Relaxed crystal structures

Mg2CrI6 (C2/m), relaxed in r2SCAN+rVV10:
{"group": "C2/m", "cell": {"a": 7.276, "b": 4.065, "c": 20.629, "beta": 91.96}, "sites": [["Mg", "4i", 0.3452, 0, 0.6679], ["Cr", "2a", 0, 0, 0], ["I", "4i", 0.0202, 0, 0.7492], ["I", "4i", 0.33, 0, 0.4134], ["I", "4i", 0.3634, 0, 0.9206]]}

MgCr2O4 (Fd-3m), relaxed in r2SCAN+rVV10:
{"group": "Fd-3m", "origin": 2, "cell": {"a": 8.312}, "sites": [["Mg", "8a", 0.125, 0.125, 0.125], ["Cr", "16d", 0.5, 0.5, 0.5], ["O", "32e", 0.2609, 0.2609, 0.2609]]}

MgCrN2 (Pna21), relaxed in r2SCAN+rVV10:
{"group": "Pna2_1", "cell": {"a": 5.613, "b": 6.543, "c": 5.043}, "sites": [["Mg", "4a", 0.0897, 0.6221, 0.992], ["Cr", "4a", 0.074, 0.1279, 0.0013], ["N", "4a", 0.0607, 0.1058, 0.3676], ["N", "4a", 0.1037, 0.6441, 0.4107]]}

MgCrAs (P4/nmm), relaxed in r2SCAN+rVV10:
{"group": "P4/nmm", "origin": 2, "cell": {"a": 4.016, "c": 6.486}, "sites": [["Cr", "2a", 0.75, 0.25, 0], ["As", "2c", 0.25, 0.25, 0.2584], ["Mg", "2c", 0.25, 0.25, 0.6695]]}

Mg2CrAsSe (P4/nmm), relaxed in r2SCAN+rVV10:
{"group": "P4/nmm", "origin": 2, "cell": {"a": 3.957, "c": 11.919}, "sites": [["Cr", "2a", 0.75, 0.25, 0], ["As", "2c", 0.25, 0.25, 0.1446], ["Mg", "2c", 0.25, 0.25, 0.8236], ["Mg", "2c", 0.25, 0.25, 0.378], ["Se", "2c", 0.25, 0.25, 0.6078]]}

Mg2CrPSe (P4/nmm), relaxed in r2SCAN+rVV10:
{"group": "P4/nmm", "origin": 2, "cell": {"a": 3.887, "c": 11.743}, "sites": [["Cr", "2a", 0.75, 0.25, 0], ["P", "2c", 0.25, 0.25, 0.1364], ["Mg", "2c", 0.25, 0.25, 0.8251], ["Mg", "2c", 0.25, 0.25, 0.369], ["Se", "2c", 0.25, 0.25, 0.6085]]}

Mg4CrAsSe3 (P4/nmm), relaxed in r2SCAN+rVV10:
{"group": "P4/nmm", "origin": 2, "cell": {"a": 3.908, "c": 22.867}, "sites": [["Cr", "2a", 0.75, 0.25, 0], ["As", "2c", 0.25, 0.25, 0.0767], ["Mg", "2c", 0.25, 0.25, 0.2002], ["Se", "2c", 0.25, 0.25, 0.3215], ["Mg", "2c", 0.25, 0.25, 0.44], ["Se", "2c", 0.25, 0.25, 0.5588], ["Mg", "2c", 0.25, 0.25, 0.6762], ["Se", "2c", 0.25, 0.25, 0.7942], ["Mg", "2c", 0.25, 0.25, 0.907]]}

MgCrSb (P4/nmm), relaxed in r2SCAN+rVV10:
{"group": "P4/nmm", "origin": 2, "cell": {"a": 4.34, "c": 6.641}, "sites": [["Cr", "2a", 0.75, 0.25, 0], ["Sb", "2c", 0.25, 0.25, 0.2634], ["Mg", "2c", 0.25, 0.25, 0.6947]]}

Mg9Cr2Sb2Se7 (I4/mmm), relaxed in r2SCAN+rVV10:
{"group": "I4/mmm", "cell": {"a": 4.003, "c": 51.651}, "sites": [["Cr", "4d", 0, 0.5, 0.25], ["Se", "2a", 0, 0, 0], ["Mg", "4e", 0, 0, 0.0518], ["Se", "4e", 0, 0, 0.1036], ["Mg", "4e", 0, 0, 0.1555], ["Sb", "4e", 0, 0, 0.2132], ["Mg", "4e", 0, 0, 0.2936], ["Se", "4e", 0, 0, 0.3448], ["Mg", "4e", 0, 0, 0.3966], ["Se", "4e", 0, 0, 0.4483], ["Mg", "2b", 0, 0, 0.5]]}
